Relaxed structures from a DFT study of SiCl3I adsorbed on Si-terminated Mo3Si(110)

They can include metastable forms and reference structures, such as a clean host or a free molecule. Learned potentials proposed many of the starting structures, and made any amorphous part.

A slab (Cl3IMo48Si25), relaxed in rev-vdW-DF2 with the first 32 atoms held:
77
Lattice="11.9807 0 0 -3.9936 11.2955 0 0 0 25" pbc="T T F"
Si 5.99 0 6
Si 9.984 1.412 6
Si 1.997 2.824 6
Si 5.99 4.236 6
Si -1.997 5.648 6
Si 1.997 7.06 6
Si 5.99 8.472 6
Si -1.997 9.884 6
Mo 0.499 0.706 6.865
Mo 3.494 0.706 6.865
Mo -0.499 3.53 6.865
Mo 8.486 3.53 6.865
Mo 4.493 6.354 6.865
Mo 7.488 6.354 6.865
Mo 0.499 9.178 6.865
Mo 3.494 9.178 6.865
Mo 7.987 0.706 7.729
Mo 5.99 2.118 7.729
Mo 3.994 3.53 7.729
Mo 1.997 4.942 7.729
Mo 0 6.354 7.729
Mo -1.997 7.766 7.729
Mo 7.987 9.178 7.729
Mo 5.99 10.589 7.729
Mo 1.498 2.118 8.594
Mo 10.483 2.118 8.594
Mo 6.489 4.942 8.594
Mo 9.485 4.942 8.594
Mo 2.496 7.766 8.594
Mo 5.491 7.766 8.594
Mo -1.498 10.589 8.594
Mo 1.498 10.589 8.594
Si 0.012 0.009 9.44
Si 3.984 1.4 9.433
Si 7.997 2.836 9.434
Si -0.012 4.223 9.443
Si 3.998 5.661 9.438
Si 7.981 7.046 9.437
Si 0.005 8.476 9.45
Si 3.984 9.872 9.433
Mo 9.426 0.622 10.318
Mo 6.55 0.79 10.32
Mo 5.431 3.443 10.316
Mo 2.553 3.615 10.313
Mo 1.421 6.278 10.312
Mo -1.434 6.438 10.323
Mo -2.535 9.085 10.321
Mo 6.549 9.265 10.316
Mo 2 0.71 11.156
Mo -0.002 2.113 11.163
Mo 9.981 3.526 11.163
Mo 7.983 4.934 11.155
Mo 5.986 6.35 11.156
Mo 3.996 7.768 11.153
Mo 1.995 9.182 11.161
Mo 0.007 10.594 11.158
Mo 4.451 2.052 12.106
Mo 7.536 2.185 12.1
Mo 0.447 4.87 12.108
Mo 3.544 4.999 12.1
Mo 8.418 7.678 12.073
Mo 4.446 10.524 12.103
Mo 7.521 10.65 12.11
Mo -0.426 7.859 12.215
Si 6.034 0.06 12.693
Si 9.938 1.347 12.692
Si 2.049 2.884 12.679
Si 5.945 4.17 12.687
Si -1.961 5.723 12.675
Si 1.974 6.981 12.652
Si 6.03 8.531 12.687
Si -2.068 9.838 12.673
I -0.356 8.339 15.12
Cl 0.2 4.662 15.505
Cl 2.864 6.606 16.077
Si 0.834 6.459 16.271
Cl 0.343 6.536 18.255

A slab (Cl3IMo48Si25), relaxed in rev-vdW-DF2 with the first 32 atoms held:
77
Lattice="11.9807 0 0 -3.9936 11.2955 0 0 0 25" pbc="T T F"
Si 5.99 0 6
Si 9.984 1.412 6
Si 1.997 2.824 6
Si 5.99 4.236 6
Si -1.997 5.648 6
Si 1.997 7.06 6
Si 5.99 8.472 6
Si -1.997 9.884 6
Mo 0.499 0.706 6.865
Mo 3.494 0.706 6.865
Mo -0.499 3.53 6.865
Mo 8.486 3.53 6.865
Mo 4.493 6.354 6.865
Mo 7.488 6.354 6.865
Mo 0.499 9.178 6.865
Mo 3.494 9.178 6.865
Mo 7.987 0.706 7.729
Mo 5.99 2.118 7.729
Mo 3.994 3.53 7.729
Mo 1.997 4.942 7.729
Mo 0 6.354 7.729
Mo -1.997 7.766 7.729
Mo 7.987 9.178 7.729
Mo 5.99 10.589 7.729
Mo 1.498 2.118 8.594
Mo 10.483 2.118 8.594
Mo 6.489 4.942 8.594
Mo 9.485 4.942 8.594
Mo 2.496 7.766 8.594
Mo 5.491 7.766 8.594
Mo -1.498 10.589 8.594
Mo 1.498 10.589 8.594
Si 0.005 0.013 9.438
Si 3.987 1.399 9.436
Si 7.992 2.828 9.45
Si -0.009 4.224 9.433
Si 4.005 5.657 9.44
Si 7.978 7.047 9.433
Si 0.01 8.484 9.434
Si 3.981 9.87 9.443
Mo 9.409 0.63 10.312
Mo 6.553 0.79 10.323
Mo 5.452 3.437 10.321
Mo 2.555 3.617 10.316
Mo 1.438 6.269 10.318
Mo -1.437 6.438 10.32
Mo -2.557 9.091 10.316
Mo 6.546 9.263 10.314
Mo 1.992 0.702 11.156
Mo 0.002 2.12 11.154
Mo 9.982 3.534 11.161
Mo 7.994 4.946 11.158
Mo 5.994 6.358 11.156
Mo 3.991 7.761 11.163
Mo 1.994 9.174 11.163
Mo -0.005 10.582 11.155
Mo 4.424 2.03 12.073
Mo 0.452 4.877 12.103
Mo 3.528 5.002 12.11
Mo 8.444 7.699 12.106
Mo -0.451 7.833 12.1
Mo 4.44 10.517 12.108
Mo 7.537 10.647 12.1
Mo 7.561 2.212 12.215
Si 6.025 0.075 12.674
Si 9.961 1.333 12.652
Si 2.036 2.883 12.687
Si 5.919 4.191 12.673
Si -1.953 5.708 12.693
Si 1.95 6.995 12.692
Si 6.042 8.532 12.679
Si -2.043 9.818 12.687
I 7.628 2.688 15.119
Cl 4.181 10.303 15.497
Cl 10.838 0.945 16.084
Si 8.807 0.802 16.27
Cl 8.306 0.874 18.25

A slab (Cl3IMo48Si25), relaxed in rev-vdW-DF2 with the first 32 atoms held:
77
Lattice="11.9807 0 0 -3.9936 11.2955 0 0 0 25" pbc="T T F"
Si 5.99 0 6
Si 9.984 1.412 6
Si 1.997 2.824 6
Si 5.99 4.236 6
Si -1.997 5.648 6
Si 1.997 7.06 6
Si 5.99 8.472 6
Si -1.997 9.884 6
Mo 0.499 0.706 6.865
Mo 3.494 0.706 6.865
Mo -0.499 3.53 6.865
Mo 8.486 3.53 6.865
Mo 4.493 6.354 6.865
Mo 7.488 6.354 6.865
Mo 0.499 9.178 6.865
Mo 3.494 9.178 6.865
Mo 7.987 0.706 7.729
Mo 5.99 2.118 7.729
Mo 3.994 3.53 7.729
Mo 1.997 4.942 7.729
Mo 0 6.354 7.729
Mo -1.997 7.766 7.729
Mo 7.987 9.178 7.729
Mo 5.99 10.589 7.729
Mo 1.498 2.118 8.594
Mo 10.483 2.118 8.594
Mo 6.489 4.942 8.594
Mo 9.485 4.942 8.594
Mo 2.496 7.766 8.594
Mo 5.491 7.766 8.594
Mo -1.498 10.589 8.594
Mo 1.498 10.589 8.594
Si 0.011 0.01 9.437
Si 3.984 1.398 9.436
Si 7.996 2.835 9.435
Si -0.011 4.224 9.444
Si 3.998 5.661 9.437
Si 7.979 7.044 9.436
Si 3.983 9.871 9.434
Si 0.006 8.478 9.451
Mo 9.425 0.622 10.318
Mo 6.549 0.788 10.321
Mo 5.431 3.443 10.316
Mo 2.552 3.615 10.315
Mo 1.424 6.277 10.316
Mo -1.433 6.439 10.318
Mo -2.541 9.086 10.311
Mo 6.548 9.265 10.316
Mo 1.997 0.706 11.156
Mo -0.003 2.112 11.161
Mo 9.983 3.527 11.163
Mo 7.984 4.936 11.156
Mo 5.987 6.35 11.156
Mo 3.997 7.768 11.155
Mo 1.995 9.178 11.165
Mo 0.003 10.589 11.167
Mo 4.453 2.052 12.105
Mo 7.537 2.187 12.1
Mo 0.449 4.868 12.119
Mo 3.548 5.002 12.098
Mo 8.422 7.69 12.076
Mo 4.447 10.524 12.102
Mo 7.522 10.653 12.109
Mo -0.435 7.85 12.202
Si 6.037 0.061 12.695
Si 9.938 1.35 12.693
Si 2.051 2.878 12.677
Si 5.947 4.171 12.69
Si -1.961 5.726 12.662
Si 1.975 6.977 12.663
Si 6.031 8.532 12.686
Si -2.071 9.826 12.665
I -0.135 8.325 15.192
Cl 0.398 4.634 15.392
Cl 9.349 5.778 16.181
Si -0.633 6.162 16.293
Cl -0.063 6.29 18.248

A slab (Cl3IMo48Si25), relaxed in rev-vdW-DF2 with the first 32 atoms held:
77
Lattice="11.9807 0 0 -3.9936 11.2955 0 0 0 25" pbc="T T F"
Si 5.99 0 6
Si 9.984 1.412 6
Si 1.997 2.824 6
Si 5.99 4.236 6
Si -1.997 5.648 6
Si 1.997 7.06 6
Si 5.99 8.472 6
Si -1.997 9.884 6
Mo 0.499 0.706 6.865
Mo 3.494 0.706 6.865
Mo -0.499 3.53 6.865
Mo 8.486 3.53 6.865
Mo 4.493 6.354 6.865
Mo 7.488 6.354 6.865
Mo 0.499 9.178 6.865
Mo 3.494 9.178 6.865
Mo 7.987 0.706 7.729
Mo 5.99 2.118 7.729
Mo 3.994 3.53 7.729
Mo 1.997 4.942 7.729
Mo 0 6.354 7.729
Mo -1.997 7.766 7.729
Mo 7.987 9.178 7.729
Mo 5.99 10.589 7.729
Mo 1.498 2.118 8.594
Mo 10.483 2.118 8.594
Mo 6.489 4.942 8.594
Mo 9.485 4.942 8.594
Mo 2.496 7.766 8.594
Mo 5.491 7.766 8.594
Mo -1.498 10.589 8.594
Mo 1.498 10.589 8.594
Si 0.008 0.012 9.433
Si 3.983 1.403 9.438
Si 7.996 2.837 9.433
Si -0.002 4.23 9.45
Si 4.002 5.664 9.443
Si 7.982 7.046 9.44
Si 0.011 8.482 9.436
Si 3.985 9.87 9.434
Mo 9.426 0.621 10.32
Mo 6.551 0.792 10.316
Mo 5.43 3.448 10.313
Mo 2.542 3.627 10.312
Mo 1.439 6.266 10.323
Mo -1.424 6.421 10.321
Mo -2.558 9.093 10.316
Mo 6.55 9.261 10.318
Mo 1.995 0.703 11.154
Mo -0.005 2.118 11.161
Mo 9.982 3.522 11.158
Mo 7.984 4.937 11.156
Mo 5.994 6.358 11.163
Mo 3.996 7.77 11.163
Mo 2.002 9.185 11.155
Mo 0.003 10.595 11.156
Mo 4.455 2.052 12.1
Mo 7.536 2.179 12.106
Mo 3.545 5.015 12.109
Mo 8.44 7.714 12.11
Mo -0.439 7.86 12.073
Mo 4.445 10.522 12.1
Mo 7.534 10.655 12.103
Mo 0.436 4.842 12.215
Si 6.037 0.065 12.687
Si 9.942 1.351 12.693
Si 2.064 2.872 12.652
Si 5.951 4.167 12.679
Si -1.978 5.73 12.673
Si 1.937 7.002 12.674
Si 6.036 8.537 12.692
Si -2.04 9.826 12.687
I 0.011 4.62 15.12
Cl 3.664 5.332 15.488
Cl 2.728 2.175 16.084
Si 2.186 4.138 16.267
Cl 1.956 4.588 18.248

A slab (Cl3IMo48Si25), relaxed in rev-vdW-DF2 with the first 32 atoms held:
77
Lattice="11.9807 0 0 -3.9936 11.2955 0 0 0 25" pbc="T T F"
Si 5.99 0 6
Si 9.984 1.412 6
Si 1.997 2.824 6
Si 5.99 4.236 6
Si -1.997 5.648 6
Si 1.997 7.06 6
Si 5.99 8.472 6
Si -1.997 9.884 6
Mo 0.499 0.706 6.865
Mo 3.494 0.706 6.865
Mo -0.499 3.53 6.865
Mo 8.486 3.53 6.865
Mo 4.493 6.354 6.865
Mo 7.488 6.354 6.865
Mo 0.499 9.178 6.865
Mo 3.494 9.178 6.865
Mo 7.987 0.706 7.729
Mo 5.99 2.118 7.729
Mo 3.994 3.53 7.729
Mo 1.997 4.942 7.729
Mo 0 6.354 7.729
Mo -1.997 7.766 7.729
Mo 7.987 9.178 7.729
Mo 5.99 10.589 7.729
Mo 1.498 2.118 8.594
Mo 10.483 2.118 8.594
Mo 6.489 4.942 8.594
Mo 9.485 4.942 8.594
Mo 2.496 7.766 8.594
Mo 5.491 7.766 8.594
Mo -1.498 10.589 8.594
Mo 1.498 10.589 8.594
Si 0.011 0.011 9.437
Si 3.985 1.399 9.434
Si 7.995 2.836 9.433
Si -0.011 4.227 9.438
Si 4.002 5.661 9.433
Si 7.985 7.054 9.45
Si 0.008 8.488 9.443
Si 3.989 9.87 9.44
Mo 9.422 0.622 10.316
Mo 6.549 0.79 10.318
Mo 5.432 3.444 10.32
Mo 2.558 3.616 10.316
Mo 1.436 6.271 10.314
Mo -1.452 6.451 10.312
Mo -2.555 9.09 10.324
Mo 6.564 9.245 10.321
Mo 2.002 0.713 11.156
Mo 0.003 2.123 11.156
Mo 9.982 3.527 11.154
Mo 7.982 4.942 11.161
Mo 5.988 6.346 11.158
Mo 3.99 7.761 11.156
Mo 2 9.181 11.163
Mo 0.002 10.593 11.163
Mo 4.445 2.05 12.1
Mo 7.534 2.184 12.103
Mo 0.462 4.876 12.1
Mo 3.543 5.003 12.106
Mo -0.449 7.839 12.107
Mo 4.446 10.538 12.11
Mo 7.548 10.683 12.073
Mo 8.422 7.665 12.215
Si 6.036 0.065 12.692
Si 9.941 1.355 12.687
Si 2.044 2.889 12.687
Si 5.948 4.175 12.693
Si -1.93 5.696 12.652
Si 1.957 6.991 12.68
Si 6.008 8.554 12.672
Si -2.055 9.824 12.676
I 7.982 7.434 15.117
Cl -0.348 8.124 15.529
Cl -1.305 4.964 16.075
Si -1.838 6.927 16.279
Cl -2.087 7.351 18.263

A slab (Cl3IMo48Si25), relaxed in rev-vdW-DF2 with the first 32 atoms held:
77
Lattice="11.9807 0 0 -3.9936 11.2955 0 0 0 25" pbc="T T F"
Si 5.99 0 6
Si 9.984 1.412 6
Si 1.997 2.824 6
Si 5.99 4.236 6
Si -1.997 5.648 6
Si 1.997 7.06 6
Si 5.99 8.472 6
Si -1.997 9.884 6
Mo 0.499 0.706 6.865
Mo 3.494 0.706 6.865
Mo -0.499 3.53 6.865
Mo 8.486 3.53 6.865
Mo 4.493 6.354 6.865
Mo 7.488 6.354 6.865
Mo 0.499 9.178 6.865
Mo 3.494 9.178 6.865
Mo 7.987 0.706 7.729
Mo 5.99 2.118 7.729
Mo 3.994 3.53 7.729
Mo 1.997 4.942 7.729
Mo 0 6.354 7.729
Mo -1.997 7.766 7.729
Mo 7.987 9.178 7.729
Mo 5.99 10.589 7.729
Mo 1.498 2.118 8.594
Mo 10.483 2.118 8.594
Mo 6.489 4.942 8.594
Mo 9.485 4.942 8.594
Mo 2.496 7.766 8.594
Mo 5.491 7.766 8.594
Mo -1.498 10.589 8.594
Mo 1.498 10.589 8.594
Si 3.985 1.398 9.436
Si 8 2.83 9.433
Si -0.009 4.224 9.435
Si 4.001 5.659 9.432
Si 7.977 7.064 9.446
Si 0.003 8.487 9.435
Si 4.001 9.875 9.447
Si 0 0.001 9.453
Mo 9.446 0.606 10.316
Mo 6.569 0.778 10.311
Mo 5.428 3.446 10.313
Mo 2.553 3.612 10.316
Mo 1.442 6.267 10.312
Mo -1.454 6.453 10.308
Mo -2.579 9.112 10.313
Mo 6.549 9.26 10.354
Mo 9.991 3.534 11.144
Mo 7.986 4.938 11.14
Mo -0.003 10.596 11.146
Mo 1.997 0.71 11.17
Mo 0.005 2.121 11.168
Mo 5.986 6.338 11.15
Mo 3.986 7.76 11.157
Mo 1.997 9.18 11.151
Mo 4.448 2.07 12.11
Mo 7.54 2.203 12.079
Mo 0.467 4.889 12.112
Mo 3.539 5.004 12.102
Mo -0.435 7.845 12.069
Mo 8.41 7.586 12.171
Mo 4.362 10.47 12.176
Mo 7.572 10.713 12.222
Si 5.997 0.091 12.666
Si 9.903 1.368 12.656
Si 2.041 2.89 12.693
Si 5.952 4.174 12.688
Si -1.917 5.685 12.668
Si 1.954 7.003 12.688
Si 6.01 8.459 12.712
Si -2.028 9.78 12.663
Cl 4.234 10.287 14.712
Cl 7.526 10.745 14.877
I 8.283 7.172 14.982
Si 6.144 9.053 15.038
Cl 5.81 8.792 17.085
